Relaxed structures from a DFT study of these cases:
- the reaction Mo(C6H6)2 → C12H11Mo* + H* (by C-H scission, on the surface's metal atoms) on bare TiN(100)
- the reaction Mo(C6H6)2 → C12H11Mo* + H* (by C-H scission, with the H going to the surface's N) on bare TiN(100)
- Mo(C6H6)2 adsorbed on bare TiN(100)

They can include metastable forms and reference structures, such as a clean host or a free molecule. Learned potentials proposed many of the starting structures, and made any amorphous part.

A slab (C12H12MoN52Ti52), relaxed in r2SCAN+rVV10 with the first 52 atoms held:
129
Lattice="10.77 0 0 0 10.77 0 0 0 27.5" pbc="T T F"
N 0 0 6
Ti 2.071 0.414 6
N 4.142 0.828 6
Ti 6.214 1.243 6
N 8.285 1.657 6
Ti 10.356 2.071 6
N 1.657 2.485 6
Ti 3.728 2.9 6
N 5.799 3.314 6
Ti 7.87 3.728 6
N 9.942 4.142 6
Ti 1.243 4.557 6
N 3.314 4.971 6
Ti 5.385 5.385 6
N 7.456 5.799 6
Ti 9.527 6.214 6
N 0.828 6.628 6
Ti 2.9 7.042 6
N 4.971 7.456 6
Ti 7.042 7.87 6
N 9.113 8.285 6
Ti 0.414 8.699 6
N 2.485 9.113 6
Ti 4.557 9.527 6
N 6.628 9.942 6
Ti 8.699 10.356 6
Ti 0 0 8.112
N 2.071 0.414 8.112
Ti 4.142 0.828 8.112
N 6.214 1.243 8.112
Ti 8.285 1.657 8.112
N 10.356 2.071 8.112
Ti 1.657 2.485 8.112
N 3.728 2.9 8.112
Ti 5.799 3.314 8.112
N 7.87 3.728 8.112
Ti 9.942 4.142 8.112
N 1.243 4.557 8.112
Ti 3.314 4.971 8.112
N 5.385 5.385 8.112
Ti 7.456 5.799 8.112
N 9.527 6.214 8.112
Ti 0.828 6.628 8.112
N 2.9 7.042 8.112
Ti 4.971 7.456 8.112
N 7.042 7.87 8.112
Ti 9.113 8.285 8.112
N 0.414 8.699 8.112
Ti 2.485 9.113 8.112
N 4.557 9.527 8.112
Ti 6.628 9.942 8.112
N 8.699 10.356 8.112
N -0.001 0 10.24
Ti 2.071 0.415 10.216
N 4.143 0.828 10.24
Ti 6.211 1.242 10.229
N 8.285 1.657 10.243
Ti 10.36 2.069 10.234
N 1.657 2.486 10.24
Ti 3.725 2.896 10.234
N 5.799 3.313 10.243
Ti 7.872 3.727 10.226
N 9.943 4.142 10.242
Ti 1.244 4.554 10.23
N 3.313 4.97 10.243
Ti 5.384 5.383 10.227
N 7.456 5.799 10.242
Ti 9.528 6.216 10.227
N 0.829 6.628 10.243
Ti 2.899 7.044 10.229
N 4.97 7.456 10.243
Ti 7.04 7.871 10.227
N 9.113 8.286 10.243
Ti 0.416 8.703 10.234
N 2.485 9.112 10.24
Ti 4.553 9.529 10.234
N 6.627 9.942 10.243
Ti 8.701 10.357 10.23
Ti 0.009 0.002 12.249
Ti 4.135 0.827 12.246
Ti 8.285 1.656 12.238
Ti 1.658 2.477 12.249
Ti 5.8 3.312 12.237
Ti 9.943 4.143 12.237
Ti 3.312 4.971 12.238
Ti 7.456 5.799 12.237
Ti 0.83 6.628 12.238
Ti 4.969 7.456 12.238
Ti 9.112 8.287 12.238
Ti 2.484 9.121 12.246
Ti 6.627 9.943 12.238
N 2.072 0.414 12.318
N 6.215 1.243 12.399
N 10.351 2.074 12.385
N 3.731 2.903 12.386
N 7.87 3.729 12.394
N 1.242 4.559 12.4
N 5.386 5.385 12.395
N 9.526 6.214 12.395
N 2.9 7.04 12.399
N 7.042 7.87 12.394
N 0.412 8.695 12.387
N 4.559 9.525 12.389
N 8.697 10.355 12.4
C 0.603 0.551 15.243
C 1.401 1.733 15.244
H 4.523 0.276 15.312
C 3.441 0.355 15.272
H 10.291 0.63 15.263
C 2.819 1.632 15.256
H 3.425 2.53 15.267
H 0.924 2.707 15.265
H 3.121 8.97 15.314
H 0.62 9.146 15.266
C 2.643 9.944 15.272
C 1.226 10.044 15.255
Mo 2.003 0.465 17.029
C 0.757 1.197 18.788
C 3.209 1.185 18.832
H 4.15 1.722 18.831
H 10.592 1.744 18.758
C 1.988 1.898 18.812
H 1.995 2.981 18.794
H 1.965 8.753 18.843
C 1.971 9.836 18.84
H 4.138 9.99 18.841
H 10.58 10.012 18.795
C 0.75 10.549 18.813
C 3.203 10.537 18.835
